Relaxed structures from a DFT study of EtOH adsorbed on amorphous HfO2 with 6.7 F per nm²

They can include metastable forms and reference structures, such as a clean host or a free molecule. Learned potentials proposed many of the starting structures, and made any amorphous part.

A slab (C2F8H12Hf28O56), relaxed in r2SCAN+rVV10 with the first 49 atoms held:
106
Lattice="11.0452 0 0 -0.3012 10.8186 0 0 0 34" pbc="T T F"
H 3.936 6.808 5
O 4.146 7.473 5.655
H 0.503 1.544 6.021
H 2.618 3.776 6.006
O 1.034 0.885 6.479
O 1.971 3.436 6.627
H 6.892 8.544 6.691
O 1.544 9.102 6.869
O 9.528 8.735 7.066
Hf 3.057 7.979 7.209
H 4.377 10.627 7.22
O 2.018 6.307 7.3
O 4.565 9.685 7.311
O 6.901 8.257 7.61
Hf -0.088 9.996 7.559
O 10.165 4.413 7.75
Hf 2.333 1.742 7.914
O 4.261 1.958 7.916
Hf 1.026 4.792 7.981
H 6.879 6.044 7.958
O 9.872 0.572 8.287
O 6.962 5.309 8.578
O 7.571 2.533 8.751
Hf 8.725 8.243 8.782
O 1.72 0.124 8.932
Hf 5.617 9.168 9.042
O 1.548 3.061 9.13
Hf 8.717 4.309 9.109
O 3.958 7.954 9.117
Hf 5.618 2.347 9.356
O 9.403 6.454 9.389
O 10.53 9.066 9.431
O 5.564 0.263 9.567
Hf 8.797 1.012 9.78
O 7.66 9.826 9.836
O 0.983 5.385 9.872
O 5.046 4.194 9.951
O 6.887 7.56 9.973
O 9.74 2.813 10.215
Hf 6.206 5.764 10.69
O 1.466 8.172 10.661
Hf 0.733 10.249 10.7
Hf -0.152 6.857 10.828
Hf 0.517 3.438 10.92
O 7.726 4.499 10.956
O 4.279 2.079 11.061
O 6.846 1.814 11.203
Hf 3.387 7.977 11.179
O 5.192 9.052 11.168
O 9.959 0.185 11.26
O 0.989 1.503 11.345
O 4.187 6.149 11.363
O 10.289 5.048 11.607
O 2.791 10.202 11.584
Hf 5.144 0.306 11.659
Hf 7.387 8.712 11.735
Hf 4.022 3.966 11.799
O 9.412 8.123 11.802
O 2.037 4.131 12.177
O 6.862 6.84 12.39
O 6.684 10.443 12.522
Hf 7.369 3.161 12.629
O 5.766 4.373 12.658
O 0.432 9.904 12.721
O 0.396 6.863 12.928
Hf 10.754 1.079 12.985
O -0.045 3.16 13.235
O 2.963 8.104 13.234
O 8.816 1.792 13.317
O 3.766 2.785 13.527
O 4.454 0.141 13.589
Hf 10.283 5.133 13.588
O 8.294 4.74 13.762
Hf 10.139 8.617 13.751
Hf 2.228 10.119 13.762
O 7.902 8.681 13.895
O 1.54 1.214 14.02
O 6.44 1.818 14.145
Hf 1.901 3.337 14.115
Hf 7.873 0.195 14.18
Hf 7.505 6.625 14.243
O 9.58 10.525 14.331
O 3.289 5.244 14.365
Hf 1.883 6.873 14.398
O 9.491 6.826 14.616
F 5.484 7.199 14.724
O 0.827 5.039 14.845
Hf 4.57 1.666 14.938
O 0.943 8.629 14.864
F 3.263 0.014 15.622
F 5.202 3.683 15.615
Hf 4.621 5.609 15.745
F 2.848 2.719 15.88
F 6.778 5.675 15.948
F 6.934 10.663 16.025
F 3.153 7.122 16.059
H 6.135 0.707 16.907
O 5.36 1.311 16.959
H 7.016 3.407 17.369
F 4.269 5.309 17.596
H 4.646 2.908 18.002
C 5.432 2.167 18.131
C 6.792 2.807 18.251
H 7.573 2.053 18.377
H 5.193 1.546 18.996
H 6.811 3.461 19.124

A slab (C2F8H12Hf28O56), relaxed in r2SCAN+rVV10 with the first 49 atoms held:
106
Lattice="11.0452 0 0 -0.3012 10.8186 0 0 0 34" pbc="T T F"
H 3.936 6.808 5
O 4.146 7.473 5.655
H 0.503 1.544 6.021
H 2.618 3.776 6.006
O 1.034 0.885 6.479
O 1.971 3.436 6.627
H 6.892 8.544 6.691
O 1.544 9.102 6.869
O 9.528 8.735 7.066
Hf 3.057 7.979 7.209
H 4.377 10.627 7.22
O 2.018 6.307 7.3
O 4.565 9.685 7.311
O 6.901 8.257 7.61
Hf -0.088 9.996 7.559
O 10.165 4.413 7.75
Hf 2.333 1.742 7.914
O 4.261 1.958 7.916
Hf 1.026 4.792 7.981
H 6.879 6.044 7.958
O 9.872 0.572 8.287
O 6.962 5.309 8.578
O 7.571 2.533 8.751
Hf 8.725 8.243 8.782
O 1.72 0.124 8.932
Hf 5.617 9.168 9.042
O 1.548 3.061 9.13
Hf 8.717 4.309 9.109
O 3.958 7.954 9.117
Hf 5.618 2.347 9.356
O 9.403 6.454 9.389
O 10.53 9.066 9.431
O 5.564 0.263 9.567
Hf 8.797 1.012 9.78
O 7.66 9.826 9.836
O 0.983 5.385 9.872
O 5.046 4.194 9.951
O 6.887 7.56 9.973
O 9.74 2.813 10.215
Hf 6.206 5.764 10.69
O 1.466 8.172 10.661
Hf 0.733 10.249 10.7
Hf -0.152 6.857 10.828
Hf 0.517 3.438 10.92
O 7.726 4.499 10.956
O 4.279 2.079 11.061
O 6.846 1.814 11.203
Hf 3.387 7.977 11.179
O 5.192 9.052 11.168
O 9.96 0.185 11.259
O 0.99 1.503 11.345
O 4.187 6.149 11.363
O 10.289 5.048 11.607
O 2.791 10.202 11.584
Hf 5.145 0.306 11.659
Hf 7.386 8.711 11.735
Hf 4.022 3.966 11.798
O 9.412 8.123 11.803
O 2.037 4.132 12.177
O 6.862 6.839 12.391
O 6.684 10.442 12.522
Hf 7.369 3.162 12.629
O 5.765 4.372 12.657
O 0.433 9.903 12.721
O 0.396 6.863 12.928
Hf 10.756 1.079 12.985
O -0.044 3.16 13.236
O 2.964 8.104 13.234
O 8.816 1.791 13.316
O 3.766 2.786 13.526
O 4.454 0.139 13.589
Hf 10.283 5.133 13.589
O 8.294 4.74 13.761
Hf 10.14 8.616 13.751
Hf 2.228 10.118 13.762
O 7.901 8.681 13.898
O 1.541 1.213 14.02
O 6.44 1.815 14.146
Hf 1.901 3.339 14.116
Hf 7.876 0.195 14.179
Hf 7.504 6.624 14.245
O 9.581 10.524 14.329
O 3.289 5.24 14.369
Hf 1.885 6.872 14.399
O 9.491 6.826 14.617
F 5.481 7.192 14.723
O 0.827 5.04 14.845
Hf 4.568 1.666 14.936
O 0.944 8.628 14.864
F 3.264 0.015 15.623
F 5.208 3.677 15.621
Hf 4.622 5.602 15.75
F 2.848 2.718 15.881
F 6.778 5.675 15.951
F 6.954 10.681 16.036
F 3.155 7.123 16.057
H 6.158 0.728 16.887
O 5.361 1.303 16.956
F 4.253 5.309 17.597
H 6.26 2.891 17.943
C 5.444 2.183 18.109
H 4.509 2.739 18.118
H 6.57 0.799 19.319
C 5.639 1.369 19.362
H 4.811 0.674 19.505
H 5.691 2.032 20.226

A slab (C2F8H12Hf28O56), relaxed in r2SCAN+rVV10 with the first 49 atoms held:
106
Lattice="11.0452 0 0 -0.3012 10.8186 0 0 0 34" pbc="T T F"
H 3.936 6.808 5
O 4.146 7.473 5.655
H 0.503 1.544 6.021
H 2.618 3.776 6.006
O 1.034 0.885 6.479
O 1.971 3.436 6.627
H 6.892 8.544 6.691
O 1.544 9.102 6.869
O 9.528 8.735 7.066
Hf 3.057 7.979 7.209
H 4.377 10.627 7.22
O 2.018 6.307 7.3
O 4.565 9.685 7.311
O 6.901 8.257 7.61
Hf -0.088 9.996 7.559
O 10.165 4.413 7.75
Hf 2.333 1.742 7.914
O 4.261 1.958 7.916
Hf 1.026 4.792 7.981
H 6.879 6.044 7.958
O 9.872 0.572 8.287
O 6.962 5.309 8.578
O 7.571 2.533 8.751
Hf 8.725 8.243 8.782
O 1.72 0.124 8.932
Hf 5.617 9.168 9.042
O 1.548 3.061 9.13
Hf 8.717 4.309 9.109
O 3.958 7.954 9.117
Hf 5.618 2.347 9.356
O 9.403 6.454 9.389
O 10.53 9.066 9.431
O 5.564 0.263 9.567
Hf 8.797 1.012 9.78
O 7.66 9.826 9.836
O 0.983 5.385 9.872
O 5.046 4.194 9.951
O 6.887 7.56 9.973
O 9.74 2.813 10.215
Hf 6.206 5.764 10.69
O 1.466 8.172 10.661
Hf 0.733 10.249 10.7
Hf -0.152 6.857 10.828
Hf 0.517 3.438 10.92
O 7.726 4.499 10.956
O 4.279 2.079 11.061
O 6.846 1.814 11.203
Hf 3.387 7.977 11.179
O 5.192 9.052 11.168
O 9.961 0.185 11.258
O 0.991 1.503 11.344
O 4.188 6.149 11.363
O 10.288 5.048 11.607
O 2.792 10.201 11.582
Hf 5.143 0.304 11.659
Hf 7.385 8.713 11.737
Hf 4.02 3.966 11.796
O 9.411 8.123 11.803
O 2.035 4.136 12.177
O 6.86 6.84 12.391
O 6.68 10.442 12.528
Hf 7.371 3.163 12.627
O 5.765 4.368 12.657
O 0.433 9.903 12.72
O 0.396 6.864 12.929
Hf 10.755 1.079 12.983
O -0.045 3.161 13.234
O 2.963 8.104 13.233
O 8.816 1.79 13.315
O 3.761 2.789 13.521
O 4.449 0.141 13.59
Hf 10.282 5.134 13.588
O 8.293 4.741 13.758
Hf 10.14 8.614 13.751
Hf 2.224 10.118 13.763
O 7.901 8.682 13.899
O 1.539 1.214 14.018
Hf 1.899 3.34 14.115
Hf 7.881 0.194 14.184
O 6.442 1.814 14.157
Hf 7.503 6.623 14.245
O 9.585 10.524 14.328
O 3.288 5.239 14.376
Hf 1.888 6.871 14.4
O 9.49 6.826 14.617
F 5.479 7.189 14.724
O 0.825 5.04 14.845
Hf 4.575 1.67 14.928
O 0.944 8.628 14.864
F 3.248 0.017 15.628
F 5.202 3.677 15.63
Hf 4.625 5.598 15.758
F 2.845 2.71 15.881
F 6.778 5.676 15.951
F 3.155 7.128 16.057
F 6.998 10.689 16.053
H 6.161 0.698 16.915
O 5.345 1.243 16.933
F 4.252 5.328 17.608
H 3.592 1.397 17.957
C 4.631 1.178 18.198
H 4.69 0.15 18.559
H 5.119 3.188 18.778
C 5.204 2.175 19.173
H 6.253 1.962 19.384
H 4.652 2.125 20.113
